Relaxed surfaces of Ru4AlGe3 (R3)

Miller indices refer to the conventional cell with roughly a = 6.8 Å, c = 8.3 Å. A slab's termination, or an adsorbate's site, needn't be the most stable one. Unless it was free, the lattice is the bulk crystal's, which may come from another functional.

A (11-23) slab (5 Al, 15 Ge and 20 Ru atoms), relaxed in r2SCAN with the first 8 atoms held:
40
Lattice="4.8281 0 0 0.0334 10.7659 0 0 0 23.7294" pbc="T T F"
Ge 1.625 9.621 11.54
Ru 0.634 4.09 11.595
Ru 1.778 1.344 11.654
Al 0.78 6.798 11.817
Ge 3.185 5.074 11.891
Ru 4.205 10.474 12.075
Ge 4.084 2.167 12.189
Ru 3.087 7.767 12.151
Ge 1.634 1.063 7.229
Ru 0.625 6.374 7.37
Ge 3.117 7.325 7.446
Al 0.649 8.929 7.468
Ru 1.736 3.527 7.569
Ge 4.124 4.278 7.648
Ru 4.081 1.788 7.778
Ru 2.999 9.886 7.93
Ge 1.593 5.302 9.382
Ru 0.63 10.52 9.43
Ru 1.731 7.802 9.509
Al 0.735 2.486 9.636
Ge 3.152 0.747 9.751
Ru 4.161 6.154 9.911
Ru 3.087 3.44 9.965
Ge 4.056 8.6 10.006
Ge 1.616 3.184 13.721
Ru 1.796 5.662 13.794
Ru 0.709 8.409 13.785
Al 0.764 0.387 13.974
Ge 3.193 9.4 14.06
Ru 4.158 4.016 14.202
Ru 3.088 1.335 14.334
Ge 4.105 6.494 14.319
Ru 0.626 2.011 15.852
Ru 1.779 10.028 15.942
Al 0.823 4.631 16.123
Ru 4.183 8.313 16.123
Ge 1.726 7.541 16.188
Ge 3.128 2.99 16.277
Ru 3.124 5.518 16.357
Ge 4.171 0.011 16.48

A (3-1-21) slab (5 Al, 15 Ge and 20 Ru atoms), relaxed in r2SCAN with the first 10 atoms held:
40
Lattice="4.8281 0 0 0.1001 10.8252 0 0 0 23.7625" pbc="T T F"
Al 0.78 1.037 10.093
Ge 3.185 0.061 11.516
Ru 4.238 5.632 11.614
Ru 3.154 8.389 11.671
Ge 4.117 2.877 11.868
Ge 1.659 4.692 11.975
Ru 0.734 10.06 12.127
Ru 1.812 1.955 12.206
Al 0.847 7.541 12.246
Ge 3.252 6.565 13.67
Ge 3.223 8.662 7.241
Ru 4.144 3.253 7.393
Ge 4.195 0.726 7.556
Ge 1.627 2.452 7.644
Ru 3.16 6.234 7.674
Al 0.75 5.326 7.793
Ru 0.815 7.9 7.88
Ru 1.927 10.671 7.929
Ge 3.234 4.375 9.369
Ru 4.269 9.957 9.451
Ru 3.117 1.874 9.577
Ge 4.2 7.226 9.729
Ge 1.728 9.085 9.812
Ru 0.684 3.548 9.973
Ru 1.829 6.275 10.039
Ru 4.163 1.327 13.809
Ru 3.14 4.072 13.82
Ge 4.194 9.317 14.016
Ge 1.645 0.388 14.118
Ru 0.752 5.746 14.223
Ru 1.866 8.458 14.343
Al 0.831 3.215 14.391
Ru 4.283 7.709 15.865
Ru 3.247 10.537 15.906
Ge 3.114 2.218 16.111
Ru 0.667 1.428 16.183
Ge 4.186 5.074 16.179
Ge 1.805 6.896 16.295
Ru 1.823 4.317 16.386
Al 0.829 9.745 16.453

A (12-32) slab (6 Al, 18 Ge and 24 Ru atoms), relaxed in r2SCAN with the first 16 atoms held:
48
Lattice="6.8515 0 0 -0.047 8.343 0 0 0 25.4193" pbc="T T F"
Ru 5.926 5.924 11.147
Ge 0.597 7.855 11.29
Ge 1.744 2.364 11.388
Ru 5.173 0.336 11.741
Ru 3.452 4.445 11.669
Ge 3.39 6.882 11.709
Ru 6.071 3.142 12.157
Al 1.1 5.104 12.303
Ru 2.547 0.356 13.116
Ge 4.07 2.287 13.259
Ge 5.169 5.138 13.356
Ru 0.026 7.219 13.637
Ge 0.011 1.314 13.678
Ru 1.747 3.11 13.71
Ru 2.646 5.916 14.126
Al 4.525 7.879 14.272
Ru 5.836 0.356 7.413
Ge 0.595 2.237 7.425
Ge 1.62 5.386 7.424
Ge 3.534 1.329 7.718
Ru 3.435 7.181 7.892
Ru 5.248 3.155 8.037
Ru 6.106 5.938 8.269
Al 1.094 7.94 8.255
Ru 2.379 3.122 9.069
Ge 3.979 5.018 9.186
Ge 5.116 7.863 9.507
Ru 0.012 1.629 9.767
Ge -0.006 4.082 9.76
Ru 1.685 5.929 9.839
Ru 2.64 0.365 10.181
Al 4.473 2.368 10.319
Ru 5.939 3.102 15.089
Ge 0.609 5.044 15.139
Ge 1.747 7.9 15.302
Ge 3.496 4.057 15.536
Ru 3.497 1.628 15.615
Ru 5.181 5.916 15.665
Ru 6.04 0.301 16.195
Al 1.056 2.195 16.278
Ru 2.523 5.797 17.051
Ge 4.052 7.736 17.29
Ge 5.241 2.33 17.39
Ru 0.212 4.378 17.433
Ru 1.899 0.256 17.535
Ge 0.2 6.801 17.589
Ru 2.766 3.205 17.737
Al 4.661 4.842 17.954
